Relaxed surfaces of LiGaO2 (Pna21)

Miller indices refer to the conventional cell with roughly a = 5.4 Å, b = 6.4 Å, c = 5.0 Å. A slab's termination, or an adsorbate's site, needn't be the most stable one. Unless it was free, the lattice is the bulk crystal's, which may come from another functional.

A (010) slab (8 Ga, 8 Li and 16 O atoms), relaxed in r2SCAN:
32
Lattice="5.0075 0 0 0 5.3946 0 0 0 25.3329" pbc="T T F"
Li 2.558 4.906 7.129
O 4.382 4.962 7.062
O 1.831 3.091 7.226
Ga 0.082 3.431 7.423
Li 4.974 0.494 8.617
O 4.349 2.299 8.643
Ga 2.498 2.212 8.696
O 1.944 0.462 8.767
O 1.95 3.155 10.207
Li 4.983 3.104 10.349
Ga 2.507 4.916 10.261
O 4.361 4.986 10.339
O 1.856 0.34 11.787
Ga 0.004 0.405 11.863
Li 2.484 2.218 11.875
O 4.46 2.163 11.968
O 4.46 4.86 13.365
O 1.856 3.038 13.545
Ga 0.004 3.102 13.47
Li 2.484 4.915 13.457
Li 4.983 0.407 14.984
O 4.361 2.289 14.994
O 1.95 0.458 15.126
Ga 2.507 2.218 15.072
O 1.944 3.16 16.566
Ga 2.498 4.91 16.637
Li 4.974 3.191 16.716
O 4.349 4.996 16.69
Ga 0.082 0.734 17.91
O 1.831 0.394 18.107
Li 2.558 2.208 18.204
O 4.382 2.265 18.271

A (010) slab (8 Ga, 8 Li and 16 O atoms), relaxed in r2SCAN:
32
Lattice="5.0075 0 0 0 5.3946 0 0 0 25.3235" pbc="T T F"
O 1.882 0.389 7.013
Li 2.548 2.131 7.137
O 4.407 2.207 7.246
Ga 0.203 0.606 7.373
Li 2.498 4.931 8.581
O 4.428 4.92 8.616
Ga 4.999 3.178 8.699
O 1.837 3.069 8.753
O 4.343 2.338 10.218
O 1.934 0.489 10.342
Li 4.963 0.46 10.326
Ga 2.488 2.249 10.276
O 1.933 3.186 11.778
Ga 2.477 4.946 11.845
Li 4.966 3.144 11.885
O 4.329 5.022 11.954
O 1.825 0.373 13.37
Li 2.462 2.251 13.439
Ga 4.98 0.448 13.479
O 4.437 2.208 13.545
Ga 4.992 3.146 15.047
Li 2.46 4.934 14.998
O 4.438 4.905 14.981
O 1.839 3.057 15.105
Ga 2.495 2.216 16.624
O 4.341 2.326 16.57
O 1.924 0.475 16.707
Li 5.001 0.463 16.742
Ga 2.707 4.788 17.95
O 1.903 3.187 18.077
Li 0.044 3.264 18.186
O 4.386 5.006 18.311

A (120) slab (16 Ga, 16 Li and 32 O atoms), relaxed in r2SCAN:
64
Lattice="5.0075 0 0 0 12.5196 0 0 0 23.3839" pbc="T T F"
O 1.916 12.407 6.987
Li 0.024 3.104 7.238
O 1.828 3.138 7.151
O 1.926 9.245 7.23
Li 0.061 6.153 7.254
O 1.917 6.201 7.281
Ga 0.271 0.002 7.455
Ga 0.204 9.376 7.577
Li 2.507 1.552 7.746
Li 2.567 10.957 7.906
Ga 2.429 4.555 8
O 4.387 7.846 7.995
O 4.458 10.939 7.975
O 4.412 1.431 8.102
Ga 2.526 7.693 8.051
O 4.302 4.69 8.157
O 1.815 4.64 9.802
O 1.951 7.85 9.824
O 1.792 1.403 9.876
Ga 4.963 1.557 9.896
Ga 4.981 4.637 9.872
O 1.925 10.885 9.939
Li 4.995 7.686 9.952
Li 4.971 10.941 10.006
O 4.312 0.038 10.743
Li 2.426 3.067 10.748
O 4.396 3.085 10.71
Li 2.452 6.155 10.773
Ga 2.497 9.332 10.763
Ga 2.459 12.467 10.758
O 4.421 6.114 10.851
O 4.356 9.333 10.876
O 1.853 9.263 12.508
O 1.917 12.481 12.533
Li 4.929 3.009 12.636
O 1.809 6.038 12.641
Ga 4.962 6.129 12.626
Ga 5.001 9.264 12.621
Li 4.956 12.44 12.611
O 1.892 2.991 12.674
Li 2.468 7.655 13.378
O 4.429 7.711 13.445
Li 2.491 10.91 13.432
Ga 2.478 1.439 13.512
Ga 2.459 4.519 13.488
O 4.296 4.673 13.508
O 4.319 1.436 13.581
O 4.455 10.745 13.56
O 1.798 1.386 15.227
O 1.908 4.645 15.281
Ga 0.022 10.903 15.333
Ga 4.932 1.52 15.384
O 1.954 7.657 15.409
O 1.883 10.749 15.389
Li 0.063 7.639 15.477
Li 0.003 4.524 15.638
Ga 2.708 9.22 15.807
Ga 2.775 6.074 15.928
Li 2.527 2.972 16.145
Li 2.564 12.442 16.13
O 4.421 12.395 16.102
O 4.332 2.938 16.233
O 4.429 9.351 16.153
O 4.42 6.188 16.397

A (100) slab (8 Ga, 8 Li and 16 O atoms), relaxed in r2SCAN:
32
Lattice="5.0075 0 0 0 6.3511 0 0 0 23.1353" pbc="T T F"
Li 2.587 5.594 7.144
O 4.394 5.568 7.082
O 4.375 2.466 7.185
Ga 2.635 2.406 7.464
Li 4.991 0.753 7.86
O 1.834 3.943 7.862
Ga 4.965 4.107 7.871
O 1.934 0.865 8.048
O 4.461 4.003 9.706
Ga 2.501 0.735 9.836
Li 2.484 3.966 9.847
O 4.341 0.693 9.87
Li 4.98 2.358 10.609
Ga 4.98 5.499 10.647
O 1.832 5.584 10.627
O 1.949 2.269 10.708
O 4.453 5.444 12.427
Ga 2.477 2.323 12.488
O 4.335 2.408 12.508
Li 2.476 5.534 12.526
Li 4.988 0.791 13.288
O 1.838 3.869 13.265
Ga 5.005 3.91 13.3
O 1.957 0.827 13.429
O 4.438 4.04 15.087
O 4.338 0.767 15.273
Ga 2.461 0.931 15.265
Li 2.488 3.928 15.276
Ga 0.132 5.582 15.671
Li 0.083 2.418 15.991
O 1.871 5.642 15.951
O 1.89 2.393 16.053

A (010) slab (12 Ga, 12 Li and 24 O atoms), relaxed in r2SCAN with the first 24 atoms held:
48
Lattice="5.0075 0 0 0 5.3946 0 0 0 31.684" pbc="T T F"
O 1.854 0.377 11.798
Ga 0.002 0.446 11.879
Li 2.485 2.254 11.869
O 4.462 2.206 11.952
O 4.462 4.903 13.381
Ga 0.002 3.144 13.454
O 1.854 3.074 13.535
Li 2.485 4.951 13.464
Li 4.989 0.443 15.044
O 4.358 2.32 14.974
O 1.958 0.492 15.127
Ga 2.506 2.251 15.055
Li 4.989 3.14 16.64
O 1.958 3.189 16.557
Ga 2.506 4.948 16.629
O 4.358 5.017 16.71
O 1.854 0.377 18.149
Ga 0.002 0.446 18.231
Li 2.485 2.254 18.22
O 4.462 2.206 18.303
O 4.462 4.903 19.732
Ga 0.002 3.144 19.805
Li 2.485 4.951 19.815
O 1.854 3.074 19.886
Li 2.559 4.945 7.136
O 4.383 5.002 7.075
O 1.831 3.13 7.231
Ga 0.083 3.469 7.43
Li 4.974 0.535 8.628
O 4.35 2.338 8.65
Ga 2.499 2.252 8.701
O 1.944 0.502 8.776
O 1.949 3.195 10.212
Li 4.984 3.147 10.347
Ga 2.507 4.955 10.27
O 4.359 5.026 10.353
Li 4.984 0.45 21.337
O 4.359 2.329 21.331
Ga 2.507 2.258 21.414
O 1.949 0.498 21.472
O 1.944 3.199 22.908
Ga 2.499 4.949 22.983
O 4.35 5.036 23.034
Li 4.974 3.232 23.056
Ga 0.083 0.772 24.254
O 1.831 0.432 24.453
Li 2.559 2.248 24.548
O 4.383 2.305 24.61

A (120) slab (24 Ga, 24 Li and 48 O atoms), relaxed in r2SCAN with the first 32 atoms held:
96
Lattice="5.0075 0 0 0 12.5196 0 0 0 28.8571" pbc="T T F"
O 1.854 9.258 12.503
Li 4.989 3.019 12.598
O 1.854 6.052 12.632
Ga 0.002 6.153 12.597
Ga 0.002 9.276 12.608
Li 4.989 12.405 12.604
O 1.958 12.489 12.557
O 1.958 3.019 12.694
O 4.462 7.706 13.427
Ga 2.506 1.449 13.512
Ga 2.506 4.571 13.524
O 4.358 4.672 13.489
Li 2.485 7.706 13.523
Li 2.485 10.84 13.516
O 4.358 1.467 13.617
O 4.462 10.756 13.563
O 1.854 1.387 15.24
Ga 0.002 1.406 15.345
Li 4.989 4.534 15.341
O 1.958 4.618 15.294
Li 4.989 7.668 15.334
Ga 0.002 10.802 15.333
O 1.958 7.668 15.43
O 1.854 10.701 15.368
Ga 2.506 6.097 16.249
O 4.358 9.321 16.225
O 4.462 12.355 16.163
O 4.462 2.885 16.3
Li 2.485 2.969 16.253
Ga 2.506 9.22 16.26
Li 2.485 12.355 16.26
O 4.358 6.116 16.354
O 1.953 12.405 6.99
Li 0.064 3.098 7.237
O 1.867 3.133 7.152
Li 0.096 6.153 7.248
O 1.955 9.246 7.227
O 1.953 6.199 7.275
Ga 0.307 12.515 7.454
Ga 0.234 9.373 7.58
Li 2.546 1.549 7.743
Li 2.598 10.954 7.915
Ga 2.467 4.556 7.995
Ga 2.555 7.693 8.048
O 4.416 7.843 7.99
O 4.489 10.937 7.977
O 4.449 1.425 8.104
O 4.341 4.684 8.147
O 1.856 4.642 9.798
O 1.972 7.852 9.815
O 1.83 1.403 9.898
Ga 5 1.551 9.895
Ga 0.015 4.636 9.86
Li 0.011 7.692 9.944
O 1.949 10.889 9.947
Li 4.993 10.941 10.003
O 4.441 3.084 10.707
O 4.345 0.043 10.758
Li 2.469 3.079 10.757
O 4.456 6.112 10.833
Li 2.488 6.166 10.774
Ga 2.508 9.326 10.773
Ga 2.489 12.46 10.776
O 4.369 9.336 10.864
O 1.865 6.037 17.993
O 1.952 9.261 18.024
O 1.841 2.812 18.099
Ga 4.993 2.913 18.081
Ga 0.004 6.047 18.084
Li 4.992 9.208 18.083
Li 4.973 12.295 18.1
O 1.937 12.289 18.151
Li 2.489 4.432 18.855
O 4.453 4.484 18.91
Li 2.515 7.681 18.913
Ga 2.497 1.303 18.962
O 4.334 1.451 18.959
O 4.476 7.522 19.042
Ga 2.519 10.737 18.998
O 4.36 10.732 19.059
O 1.837 10.69 20.71
O 1.945 1.429 20.753
Ga 0.051 7.681 20.809
Li 0.094 4.42 20.942
O 1.986 4.436 20.881
O 1.912 7.531 20.867
Ga 4.97 10.818 20.863
Li 0.042 1.305 21.115
Ga 2.738 6.001 21.277
Ga 2.81 2.858 21.403
O 4.459 6.128 21.63
Li 2.6 9.22 21.609
O 4.456 9.175 21.583
Li 2.567 12.276 21.62
O 4.371 12.241 21.705
O 4.457 2.969 21.867
